Relaxed structures: Pmn21 TaIrTe4(001) on Fm-3m Cu(100)

2 cells of TaIrTe4(001) on 15 of Cu(100), with [100] along [011]; the film is strained by +0.7% and −0.8% in the plane and +0.6% along its normal. The learned potential PET-MAD placed the film on the substrate, for up to three pairs of terminations. DFT then relaxed up to 6 Å on each side of the interface, with the rest of the substrate held and the rest of the film rigid, and the same atoms of each slab alone.

The interface (105 Cu, 8 Ir, 8 Ta and 32 Te atoms), relaxed in r2SCAN+rVV10:
153
Lattice="7.5718 0 0 0 12.6197 0 0 0 38.4" pbc="T T F"
Cu 0 2.523 7.57
Cu 2.524 2.523 7.57
Cu 5.048 2.523 7.57
Cu 0 5.047 7.57
Cu 2.524 5.047 7.57
Cu 5.048 5.047 7.57
Cu 0 7.571 7.57
Cu 2.524 7.571 7.57
Cu 5.048 7.571 7.57
Cu 0 10.095 7.57
Cu 2.524 10.095 7.57
Cu 5.048 10.095 7.57
Cu 0 12.618 7.57
Cu 2.524 12.618 7.57
Cu 5.048 12.618 7.57
Cu 1.261 1.261 9.288
Cu 3.785 1.261 9.288
Cu 6.309 1.261 9.288
Cu 1.261 3.784 9.288
Cu 3.785 3.784 9.288
Cu 6.309 3.784 9.288
Cu 1.261 6.308 9.288
Cu 3.785 6.308 9.288
Cu 6.309 6.308 9.288
Cu 1.261 8.832 9.288
Cu 3.785 8.832 9.288
Cu 6.309 8.832 9.288
Cu 1.261 11.356 9.288
Cu 3.785 11.356 9.288
Cu 6.309 11.356 9.288
Cu 0.001 0.001 11.066
Cu 2.525 0.001 11.066
Cu 5.048 0.001 11.066
Cu 0.001 2.525 11.066
Cu 2.525 2.525 11.066
Cu 5.048 2.525 11.066
Cu 0.001 5.049 11.066
Cu 2.525 5.049 11.066
Cu 5.048 5.049 11.066
Cu 0.001 7.573 11.066
Cu 2.525 7.573 11.066
Cu 5.048 7.573 11.066
Cu 0.001 10.097 11.066
Cu 2.525 10.097 11.066
Cu 5.048 10.097 11.066
Cu 1.262 1.262 12.82
Cu 3.786 1.262 12.82
Cu 6.31 1.262 12.82
Cu 1.262 3.786 12.82
Cu 3.786 3.786 12.82
Cu 6.31 3.786 12.82
Cu 1.262 6.31 12.82
Cu 3.786 6.31 12.82
Cu 6.31 6.31 12.82
Cu 1.262 8.834 12.82
Cu 3.786 8.834 12.82
Cu 6.31 8.834 12.82
Cu 1.262 11.358 12.82
Cu 3.786 11.358 12.82
Cu 6.31 11.358 12.82
Cu 0 0.003 14.592
Cu 0 2.524 14.592
Cu 2.519 2.538 14.584
Cu 5.052 2.538 14.584
Cu 0 5.049 14.598
Cu 2.524 5.043 14.6
Cu 5.047 5.042 14.6
Cu -0.001 7.565 14.604
Cu 2.537 7.568 14.608
Cu 5.034 7.568 14.607
Cu 0 10.095 14.588
Cu 2.52 10.098 14.58
Cu 5.051 10.098 14.581
Cu 2.525 12.616 14.586
Cu 5.046 12.616 14.586
Cu 3.785 1.282 16.325
Cu 1.274 1.264 16.355
Cu 6.297 1.264 16.355
Cu 1.259 3.784 16.39
Cu 3.785 3.794 16.405
Cu 6.312 3.784 16.39
Cu 1.282 6.297 16.381
Cu 3.786 6.274 16.415
Cu 6.288 6.296 16.382
Cu 1.273 8.849 16.364
Cu 6.297 8.849 16.365
Cu 3.786 8.878 16.389
Cu 3.785 11.342 16.379
Cu 1.269 11.351 16.373
Cu 6.302 11.351 16.373
Cu -0.001 7.582 18.046
Cu 2.531 0.008 18.09
Cu 5.04 0.008 18.09
Cu -0.001 2.509 18.121
Cu 2.517 2.522 18.14
Cu 5.053 2.521 18.14
Cu 7.571 5.048 18.122
Cu 2.515 7.595 18.086
Cu 5.056 7.595 18.089
Cu 0 10.09 18.131
Cu -0.001 12.583 18.077
Cu 2.499 5.014 18.214
Cu 5.07 5.013 18.215
Cu 2.493 10.135 18.211
Cu 5.077 10.135 18.211
Te 3.777 1.094 20.22
Te 7.563 1.025 20.378
Te 3.777 7.516 20.37
Te 7.562 7.425 20.517
Te 1.924 4.34 20.809
Te 5.627 4.335 20.816
Te 1.901 10.575 20.911
Te 5.651 10.573 20.911
Ir 1.892 0.37 22.192
Ir 5.662 0.368 22.192
Ta 3.769 2.753 22.343
Ta 7.568 2.834 22.331
Ta 1.975 6.859 22.32
Ta 5.578 6.857 22.32
Ir 7.562 9.362 22.343
Ir 3.776 9.34 22.358
Te 3.777 11.741 23.57
Te 7.562 11.737 23.565
Te 7.563 5.38 23.735
Te 3.775 5.28 23.773
Te 1.866 2.123 24.217
Te 5.686 2.127 24.21
Te 1.88 8.729 24.195
Te 5.672 8.729 24.195
Te 1.879 4.835 27.085
Te 5.665 4.835 27.085
Te 1.884 11.37 27.125
Te 5.67 11.37 27.125
Te 3.774 8.057 27.545
Te 7.56 8.057 27.545
Te 3.778 1.772 27.728
Te 7.563 1.772 27.728
Ta 3.773 5.492 28.967
Ta 7.559 5.492 28.967
Ir 3.777 12.011 28.958
Ir 7.563 12.011 28.958
Ir 1.884 3.022 29.097
Ir 5.67 3.022 29.097
Ta 1.877 9.551 29.053
Ta 5.663 9.551 29.053
Te 1.884 0.639 30.368
Te 5.67 0.639 30.368
Te 1.879 6.983 30.492
Te 5.664 6.983 30.492
Te 3.778 3.706 30.923
Te 7.564 3.706 30.923
Te 3.775 10.187 30.948
Te 7.561 10.187 30.948

The strained slab of Pmn21 TaIrTe4(001) alone (8 Ir, 8 Ta and 32 Te atoms), relaxed in r2SCAN+rVV10:
48
Lattice="7.5718 0 0 0 12.6197 0 0 0 24" pbc="T T F"
Te 3.767 7.434 6.632
Te 7.553 7.434 6.632
Te 3.768 0.928 6.765
Te 7.554 0.928 6.765
Te 1.874 4.18 7.159
Te 5.66 4.18 7.159
Te 1.874 10.485 7.276
Te 5.66 10.485 7.276
Ta 1.874 6.769 8.529
Ta 5.66 6.769 8.529
Ir 1.874 0.235 8.575
Ir 5.66 0.235 8.575
Ta 3.767 2.707 8.722
Ta 7.553 2.707 8.722
Ir 3.767 9.218 8.652
Ir 7.553 9.218 8.652
Te 3.767 11.586 9.935
Te 7.553 11.586 9.935
Te 3.767 5.297 10.069
Te 7.552 5.297 10.069
Te 1.874 8.557 10.478
Te 5.66 8.557 10.478
Te 1.874 2.016 10.603
Te 5.66 2.016 10.603
Te 1.87 4.795 13.393
Te 5.656 4.795 13.393
Te 1.875 11.33 13.432
Te 5.661 11.33 13.432
Te 3.765 8.017 13.852
Te 7.551 8.017 13.852
Te 3.768 1.732 14.035
Te 7.554 1.732 14.035
Ta 3.763 5.452 15.274
Ta 7.549 5.452 15.274
Ir 3.768 11.971 15.265
Ir 7.554 11.971 15.265
Ir 1.875 2.982 15.404
Ir 5.66 2.982 15.404
Ta 1.868 9.511 15.36
Ta 5.654 9.511 15.36
Te 1.875 0.599 16.675
Te 5.661 0.599 16.675
Te 1.869 6.943 16.799
Te 5.655 6.943 16.799
Te 3.769 3.666 17.23
Te 7.555 3.666 17.23
Te 3.766 10.147 17.255
Te 7.552 10.147 17.255
